Relaxed structures from a DFT study of CH3NCH adsorbed on Si-terminated TiSi(210) (axes b < c < a)

They can include metastable forms and reference structures, such as a clean host or a free molecule. Learned potentials proposed many of the starting structures, and made any amorphous part.

A slab (C2H4NSi32Ti32), relaxed in rev-vdW-DF2 with the first 36 atoms held:
71
Lattice="10.9641 0 0 -4.5495 8.8918 0 0 0 25" pbc="T T F"
Si -0.157 1.901 6
Si 4.657 3.206 6
Si -2.432 6.347 6
Si 2.382 7.652 6
Ti 2.087 3.151 6.142
Ti 6.984 4.295 6.142
Ti -0.188 7.597 6.142
Ti 4.709 8.741 6.142
Ti 1.447 0.019 6.636
Ti 6.344 1.162 6.636
Ti -0.828 4.465 6.636
Ti 4.069 5.608 6.636
Si 3.774 1.107 6.778
Si 8.588 2.413 6.778
Si 1.499 5.553 6.778
Si 6.313 6.859 6.778
Si 8.401 0.67 8.426
Si 2.251 1.975 8.426
Si 6.126 5.116 8.426
Si -0.024 6.421 8.426
Ti -0.319 1.92 8.568
Ti 4.578 3.064 8.568
Ti -2.594 6.366 8.568
Ti 2.303 7.51 8.568
Ti 7.73 3.234 9.062
Ti 1.663 4.377 9.062
Ti 5.455 7.68 9.062
Ti -0.612 8.823 9.062
Si 6.182 1.181 9.204
Si -0.907 4.322 9.204
Si 3.907 5.627 9.204
Si -3.182 8.768 9.204
Si -0.155 0.744 10.852
Si 3.72 3.885 10.852
Si -2.43 5.19 10.852
Si 1.445 8.331 10.852
Ti 8.231 0.693 11.036
Ti 2.174 1.824 11.044
Ti 5.957 5.147 11.018
Ti -0.099 6.266 11.031
Ti 5.321 1.995 11.505
Ti -0.748 3.135 11.51
Ti 3.053 6.447 11.511
Ti -3.027 7.581 11.52
Si 7.624 3.135 11.607
Si 1.518 4.348 11.624
Si -0.759 8.793 11.622
Si 5.354 7.579 11.66
Ti -0.236 0.669 13.352
Ti 3.58 3.924 13.359
Si 6.159 3.881 13.421
Ti -2.508 5.083 13.368
Ti 1.327 8.364 13.352
Si 1.302 2.738 13.533
Si -0.953 7.186 13.473
Si 3.902 8.367 13.531
Ti 2.981 0.878 13.761
Ti 7.872 1.908 13.751
Ti 0.653 5.282 13.759
Ti 5.598 6.336 13.899
Si 5.261 1.839 14.197
Si -0.946 3.2 14.187
Si 2.936 6.281 14.185
Si -3.158 7.808 14.282
C 7.419 6.213 15.224
H -2.758 5.489 15.569
N 6.161 6.1 15.764
H 6.401 4.28 16.8
C 5.936 5.278 16.929
H 4.857 5.149 17.082
H 6.377 5.749 17.825

A slab (C2H4NSi32Ti32), relaxed in rev-vdW-DF2 with the first 36 atoms held:
71
Lattice="10.9641 0 0 -4.5495 8.8918 0 0 0 25" pbc="T T F"
Si -0.157 1.901 6
Si 4.657 3.206 6
Si -2.432 6.347 6
Si 2.382 7.652 6
Ti 2.087 3.151 6.142
Ti 6.984 4.295 6.142
Ti -0.188 7.597 6.142
Ti 4.709 8.741 6.142
Ti 1.447 0.019 6.636
Ti 6.344 1.162 6.636
Ti -0.828 4.465 6.636
Ti 4.069 5.608 6.636
Si 3.774 1.107 6.778
Si 8.588 2.413 6.778
Si 1.499 5.553 6.778
Si 6.313 6.859 6.778
Si 8.401 0.67 8.426
Si 2.251 1.975 8.426
Si 6.126 5.116 8.426
Si -0.024 6.421 8.426
Ti -0.319 1.92 8.568
Ti 4.578 3.064 8.568
Ti -2.594 6.366 8.568
Ti 2.303 7.51 8.568
Ti 7.73 3.234 9.062
Ti 1.663 4.377 9.062
Ti 5.455 7.68 9.062
Ti -0.612 8.823 9.062
Si 6.182 1.181 9.204
Si -0.907 4.322 9.204
Si 3.907 5.627 9.204
Si -3.182 8.768 9.204
Si -0.155 0.744 10.852
Si 3.72 3.885 10.852
Si -2.43 5.19 10.852
Si 1.445 8.331 10.852
Ti 8.237 0.686 11.042
Ti 2.189 1.812 11.031
Ti 5.956 5.137 11.039
Ti -0.108 6.271 11.032
Ti -0.761 3.151 11.495
Ti 3.041 6.45 11.5
Ti -3.014 7.586 11.509
Ti 5.298 1.993 11.56
Si 7.612 3.131 11.632
Si 1.521 4.357 11.599
Si 5.355 7.569 11.625
Si -0.75 8.788 11.67
Ti -0.222 0.61 13.348
Si 1.221 2.704 13.35
Ti -2.47 5.091 13.349
Ti 1.381 8.221 13.312
Ti 3.55 3.832 13.441
Si 6.209 3.896 13.509
Si -0.95 7.175 13.545
Si 3.934 8.317 13.527
Ti 7.991 1.877 13.749
Ti 0.675 5.265 13.752
Ti 5.639 6.334 13.774
Ti 2.989 0.935 13.871
Si 5.521 1.654 14.208
Si -0.906 3.218 14.202
Si 2.997 6.231 14.185
Si -3.182 7.655 14.201
N 3.299 2.819 15.273
C 4.216 1.825 15.502
H 1.509 3.645 16.058
C 2.416 3.131 16.403
H 4.272 1.355 16.494
H 2.117 2.215 16.944
H 2.955 3.798 17.096

A slab (C2H4NSi32Ti32), relaxed in rev-vdW-DF2 with the first 36 atoms held:
71
Lattice="10.9641 0 0 -4.5495 8.8918 0 0 0 25" pbc="T T F"
Si -0.157 1.901 6
Si 4.657 3.206 6
Si -2.432 6.347 6
Si 2.382 7.652 6
Ti 2.087 3.151 6.142
Ti 6.984 4.295 6.142
Ti -0.188 7.597 6.142
Ti 4.709 8.741 6.142
Ti 1.447 0.019 6.636
Ti 6.344 1.162 6.636
Ti -0.828 4.465 6.636
Ti 4.069 5.608 6.636
Si 3.774 1.107 6.778
Si 8.588 2.413 6.778
Si 1.499 5.553 6.778
Si 6.313 6.859 6.778
Si 8.401 0.67 8.426
Si 2.251 1.975 8.426
Si 6.126 5.116 8.426
Si -0.024 6.421 8.426
Ti -0.319 1.92 8.568
Ti 4.578 3.064 8.568
Ti -2.594 6.366 8.568
Ti 2.303 7.51 8.568
Ti 7.73 3.234 9.062
Ti 1.663 4.377 9.062
Ti 5.455 7.68 9.062
Ti -0.612 8.823 9.062
Si 6.182 1.181 9.204
Si -0.907 4.322 9.204
Si 3.907 5.627 9.204
Si -3.182 8.768 9.204
Si -0.155 0.744 10.852
Si 3.72 3.885 10.852
Si -2.43 5.19 10.852
Si 1.445 8.331 10.852
Ti 8.229 0.696 11.024
Ti 2.174 1.814 11.033
Ti 5.945 5.123 11.049
Ti -0.101 6.268 11.044
Ti 5.321 2 11.495
Ti -0.749 3.141 11.514
Ti -3.018 7.593 11.502
Si 7.622 3.129 11.612
Si 1.52 4.344 11.629
Ti 3.064 6.435 11.554
Si 5.357 7.575 11.618
Si -0.755 8.79 11.618
Ti -0.219 0.629 13.35
Ti 3.587 3.931 13.418
Ti -2.479 5.063 13.353
Ti 1.298 8.398 13.353
Si 3.881 8.409 13.401
Si 1.291 2.714 13.526
Si 6.212 3.903 13.486
Si -0.973 7.174 13.521
Ti 2.929 0.819 13.754
Ti 7.841 1.908 13.767
Ti 0.6 5.229 13.765
Ti 5.546 6.322 13.791
Si 5.233 1.827 14.174
Si -0.956 3.157 14.195
Si 2.792 6.375 14.23
Si -3.229 7.615 14.173
C 4.46 4.793 15.166
N 4.184 6.153 15.418
H 5.023 4.308 15.982
H 4.302 7.872 16.619
C 4.421 6.785 16.72
H 5.444 6.565 17.062
H 3.7 6.404 17.462

A slab (C2H4NSi32Ti32), relaxed in rev-vdW-DF2 with the first 36 atoms held:
71
Lattice="10.9641 0 0 -4.5495 8.8918 0 0 0 25" pbc="T T F"
Si -0.157 1.901 6
Si 4.657 3.206 6
Si -2.432 6.347 6
Si 2.382 7.652 6
Ti 2.087 3.151 6.142
Ti 6.984 4.295 6.142
Ti -0.188 7.597 6.142
Ti 4.709 8.741 6.142
Ti 1.447 0.019 6.636
Ti 6.344 1.162 6.636
Ti -0.828 4.465 6.636
Ti 4.069 5.608 6.636
Si 3.774 1.107 6.778
Si 8.588 2.413 6.778
Si 1.499 5.553 6.778
Si 6.313 6.859 6.778
Si 8.401 0.67 8.426
Si 2.251 1.975 8.426
Si 6.126 5.116 8.426
Si -0.024 6.421 8.426
Ti -0.319 1.92 8.568
Ti 4.578 3.064 8.568
Ti -2.594 6.366 8.568
Ti 2.303 7.51 8.568
Ti 7.73 3.234 9.062
Ti 1.663 4.377 9.062
Ti 5.455 7.68 9.062
Ti -0.612 8.823 9.062
Si 6.182 1.181 9.204
Si -0.907 4.322 9.204
Si 3.907 5.627 9.204
Si -3.182 8.768 9.204
Si -0.155 0.744 10.852
Si 3.72 3.885 10.852
Si -2.43 5.19 10.852
Si 1.445 8.331 10.852
Ti 8.228 0.696 11.034
Ti 2.172 1.823 11.036
Ti 5.96 5.131 11.04
Ti -0.088 6.256 11.021
Ti 5.315 2.006 11.496
Ti -0.754 3.136 11.505
Ti 3.027 6.436 11.549
Ti -3.029 7.599 11.483
Si 7.617 3.125 11.627
Si 5.35 7.574 11.599
Si -0.752 8.803 11.604
Si 1.513 4.338 11.659
Ti -0.203 0.629 13.343
Ti -2.499 5.045 13.348
Si -1.063 7.152 13.325
Ti 3.595 3.841 13.354
Si 3.949 8.345 13.427
Si 1.3 2.715 13.542
Si 6.177 3.875 13.528
Ti 1.306 8.203 13.469
Ti 2.925 0.816 13.747
Ti 5.683 6.341 13.726
Ti 7.875 1.877 13.763
Ti 0.621 5.301 13.868
Si 5.244 1.767 14.169
Si -0.939 3.175 14.201
Si 3.2 6.183 14.226
Si -3.193 7.646 14.196
N 0.852 6.774 15.345
C 2.136 7.258 15.355
H -1.061 6.959 16.24
H 2.484 7.85 16.214
C -0.005 7.13 16.483
H 0.139 8.187 16.766
H 0.27 6.491 17.338

A slab (C2H4NSi32Ti32), relaxed in rev-vdW-DF2 with the first 36 atoms held:
71
Lattice="10.9641 0 0 -4.5495 8.8918 0 0 0 25" pbc="T T F"
Si -0.157 1.901 6
Si 4.657 3.206 6
Si -2.432 6.347 6
Si 2.382 7.652 6
Ti 2.087 3.151 6.142
Ti 6.984 4.295 6.142
Ti -0.188 7.597 6.142
Ti 4.709 8.741 6.142
Ti 1.447 0.019 6.636
Ti 6.344 1.162 6.636
Ti -0.828 4.465 6.636
Ti 4.069 5.608 6.636
Si 3.774 1.107 6.778
Si 8.588 2.413 6.778
Si 1.499 5.553 6.778
Si 6.313 6.859 6.778
Si 8.401 0.67 8.426
Si 2.251 1.975 8.426
Si 6.126 5.116 8.426
Si -0.024 6.421 8.426
Ti -0.319 1.92 8.568
Ti 4.578 3.064 8.568
Ti -2.594 6.366 8.568
Ti 2.303 7.51 8.568
Ti 7.73 3.234 9.062
Ti 1.663 4.377 9.062
Ti 5.455 7.68 9.062
Ti -0.612 8.823 9.062
Si 6.182 1.181 9.204
Si -0.907 4.322 9.204
Si 3.907 5.627 9.204
Si -3.182 8.768 9.204
Si -0.155 0.744 10.852
Si 3.72 3.885 10.852
Si -2.43 5.19 10.852
Si 1.445 8.331 10.852
Ti 8.228 0.696 11.02
Ti 2.174 1.823 11.041
Ti -0.1 6.268 11.036
Ti 5.956 5.133 11.05
Ti 5.322 1.989 11.518
Ti -0.751 3.14 11.51
Ti 3.042 6.446 11.505
Ti -3.023 7.585 11.508
Si 1.514 4.348 11.616
Si 5.358 7.573 11.609
Si -0.761 8.789 11.614
Si 7.629 3.133 11.652
Ti -0.195 0.634 13.353
Ti 3.574 3.982 13.359
Ti -2.474 5.094 13.355
Si 3.935 8.34 13.415
Ti 1.318 8.425 13.376
Si 1.316 2.748 13.53
Si 6.192 3.952 13.502
Si -0.963 7.183 13.517
Ti 2.879 0.807 13.736
Ti 0.67 5.282 13.758
Ti 5.586 6.361 13.771
Ti 7.867 1.896 13.906
Si 5.08 1.954 14.185
Si -0.907 3.208 14.183
Si 2.961 6.32 14.19
Si -3.215 7.621 14.196
C 6.362 0.893 15.193
H 1.486 8.774 15.566
N 7.431 1.47 15.797
C 7.993 0.937 17.018
H 3.542 8.728 16.959
H 8.984 1.377 17.185
H 7.343 1.179 17.877
